Relaxed structures from a DFT study of an adlayer of iPr-amd on Ni/Si-terminated NiSi(111)

They can include metastable forms and reference structures, such as a clean host or a free molecule. Learned potentials proposed many of the starting structures, and made any amorphous part.

A slab (C32H68N8Ni56Si64), relaxed in rev-vdW-DF2 with the first 68 atoms held:
228
Lattice="12.7812 0 0 -2.3901 12.0786 0 0 0 27.5" pbc="T T F"
Si 12.391 1.375 6
Si 5.402 4.395 6
Si 11.195 7.415 6
Si 4.207 10.434 6
Ni 7.761 0.351 6.214
Ni 0.773 3.371 6.214
Ni 6.566 6.391 6.214
Ni -0.422 9.41 6.214
Si 2.795 2.331 6.349
Si 8.588 5.351 6.349
Si 1.6 8.37 6.349
Si 7.393 11.39 6.349
Si 8.068 2.721 6.425
Si 1.08 5.741 6.425
Si 6.873 8.76 6.425
Si -0.115 11.78 6.425
Ni 10.09 1.681 6.56
Ni 3.102 4.701 6.56
Ni 8.895 7.721 6.56
Ni 1.907 10.74 6.56
Si 5.46 0.657 6.774
Si 11.253 3.677 6.774
Si 4.265 6.697 6.774
Si 10.058 9.716 6.774
Ni 4.741 2.824 7.511
Ni 10.534 5.844 7.511
Ni 3.546 8.863 7.511
Ni 9.339 11.883 7.511
Ni 1.213 1.257 7.78
Ni 7.007 4.277 7.78
Ni 0.018 7.296 7.78
Ni 5.811 10.316 7.78
Si 7.483 0.404 8.517
Si 0.494 3.424 8.517
Si 6.288 6.443 8.517
Si -0.701 9.463 8.517
Ni 8.646 2.4 8.731
Ni 1.658 5.42 8.731
Ni 7.451 8.439 8.731
Ni 0.463 11.459 8.731
Si 10.668 1.36 8.866
Si 3.16 1.75 8.942
Si 3.68 4.379 8.866
Si 8.953 4.77 8.942
Si 9.473 7.399 8.866
Si 1.965 7.789 8.942
Si 2.485 10.419 8.866
Si 7.758 10.809 8.942
Ni 5.182 0.71 9.077
Ni 10.975 3.73 9.077
Ni 3.987 6.749 9.077
Ni 9.78 9.769 9.077
Si 6.345 2.706 9.291
Si -0.643 5.725 9.291
Si 5.15 8.745 9.291
Si -1.838 11.765 9.291
Ni -0.167 1.853 10.028
Ni 5.627 4.873 10.028
Ni -1.362 7.892 10.028
Ni 4.432 10.912 10.028
Ni 9.087 0.286 10.296
Ni 2.099 3.305 10.296
Ni 7.892 6.325 10.296
Ni 0.903 9.345 10.296
Si 8.368 2.453 11.033
Si 1.38 5.472 11.033
Si 7.173 8.492 11.033
Si 0.185 11.512 11.033
Ni 3.734 1.434 11.239
Ni 9.512 4.462 11.245
Ni 2.539 7.474 11.228
Ni 8.308 10.507 11.242
Si 5.766 0.353 11.428
Si 11.565 3.408 11.428
Si 4.571 6.404 11.443
Si 10.32 9.424 11.418
Si 11.008 0.806 11.465
Ni 6.039 2.739 11.548
Si 4.02 3.822 11.466
Si 9.82 6.835 11.466
Ni 4.859 8.75 11.521
Ni -0.931 5.761 11.57
Ni -2.144 11.8 11.557
Si 0.249 7.756 11.727
Si 2.847 9.787 11.673
Si 1.427 1.724 11.76
Si 7.201 4.758 11.777
Si 6.005 10.785 11.781
Ni -0.522 9.964 12.594
Ni 7.713 0.923 12.657
Ni 0.739 3.933 12.655
Ni 6.481 6.98 12.705
Ni 9.926 2.354 12.887
Ni 2.928 5.373 12.88
Ni 8.695 8.364 12.88
Ni 1.721 11.398 12.897
Si 3.359 1.425 13.565
Si 9.138 4.423 13.586
Si 2.188 7.5 13.564
Si 7.939 10.482 13.578
Ni 11.505 0.449 13.657
Ni 4.507 3.496 13.67
Ni 10.307 6.475 13.658
Si 6.463 2.442 13.846
Si 5.187 8.559 13.819
Ni 1.059 1.661 13.944
Si 11.886 2.829 13.948
Si -0.551 5.38 13.913
Ni -0.181 7.66 13.883
Si 10.639 8.84 13.928
Si -1.689 11.486 13.874
Ni 6.82 4.705 13.973
Si 4.856 5.871 13.984
Ni 5.641 10.801 13.984
Si 3.657 11.972 13.972
Ni 3.174 9.644 14.206
Si 0.935 9.666 14.351
Si 9.366 0.643 14.495
Si 2.365 3.598 14.461
Si 8.18 6.595 14.486
H 7.028 8.803 15.604
H 2.399 6.175 15.721
H 9.243 3.782 15.78
H 11.52 0.284 15.881
H 4.458 1.768 16.007
H 8.607 9.454 16.047
H -1.26 10.145 15.966
H 2.919 0.851 16.062
H 7.115 2.146 16.154
H 0.721 6.521 16.197
N 0.736 9.76 16.159
H 6.938 0.389 16.322
N 9.593 0.886 16.297
N 2.273 3.68 16.263
N 8.276 6.632 16.308
N 3.034 9.571 16.268
H 5.057 9.704 16.26
H 11.601 2.775 16.414
H 6.678 4.368 16.369
H 10.471 4.925 16.404
H 4.485 7.295 16.418
C 1.672 6.088 16.537
C 7.691 8.996 16.457
C 3.6 1.493 16.639
C 9.529 4.41 16.643
H -1.012 7.742 16.622
C 11.002 0.691 16.774
C -0.6 9.876 16.808
C 7.241 1.304 16.857
C 1.881 9.585 16.895
C 1.538 4.662 16.992
C 4.306 9.388 17.003
C 8.46 5.375 17.099
H 7.207 9.726 17.107
H 0.04 1.764 17.191
C 11.739 1.968 17.151
C 2.92 2.713 17.229
C 8.01 7.724 17.16
C 8.667 1.222 17.294
C 7.105 4.722 17.326
C 4.595 7.919 17.318
C -1.185 8.559 17.337
H -1.112 11.941 17.318
H 4.757 3.836 17.377
H 2.032 6.698 17.376
H 10.506 8.668 17.438
H 3.993 0.89 17.474
H 9.71 3.702 17.463
H 9.395 10.892 17.566
H 6.551 1.472 17.69
H 5.623 7.806 17.684
H 6.405 5.447 17.767
C -0.697 11.049 17.807
H 2.111 2.379 17.898
C 8.755 11.722 17.894
C 3.96 3.485 18.047
H 7.186 3.864 18.007
H 11.419 2.335 18.131
N 0.952 4.323 18.084
H 8.796 5.75 18.078
H 3.932 7.512 18.097
H 3.94 11.225 18.149
C 4.527 10.301 18.222
H 0.273 11.334 18.224
H 7.787 11.314 18.194
H -0.81 8.255 18.325
H 5.585 10.598 18.258
H 0.09 6.253 18.379
N 8.046 7.552 18.438
C 1.774 9.391 18.392
N 9.106 1.442 18.488
H 3.524 4.349 18.562
H -1.355 10.791 18.648
H 2.485 8.631 18.729
H 0.777 9.078 18.696
H 11.589 0.091 18.794
H 4.409 2.83 18.812
H 11.138 4.548 18.861
C 0.375 5.348 18.948
H 2.011 10.319 18.93
H 7.308 9.479 19.004
H 4.295 9.813 19.179
H 7.196 1.818 19.402
C 7.761 8.564 19.432
H 9.757 9.452 19.453
C 8.276 1.712 19.644
H 8.653 3.875 19.636
C -0.886 4.804 19.612
H 2.323 6.162 19.561
C 1.408 5.746 20.011
H 5.837 7.667 19.962
C 9.054 8.973 20.146
H -0.652 3.895 20.187
H 5.671 11.686 20.218
C 8.738 3.013 20.312
H 11.462 5.553 20.294
C 6.771 7.979 20.448
C 8.425 0.553 20.641
H 9.792 2.921 20.616
H 1.697 4.862 20.601
H 9.543 8.081 20.57
H 0.988 6.499 20.696
H 9.487 0.424 20.902
H 7.213 7.094 20.932
H 8.838 9.68 20.961
H 8.132 3.22 21.207
H 6.529 8.723 21.224
H 7.86 0.761 21.562
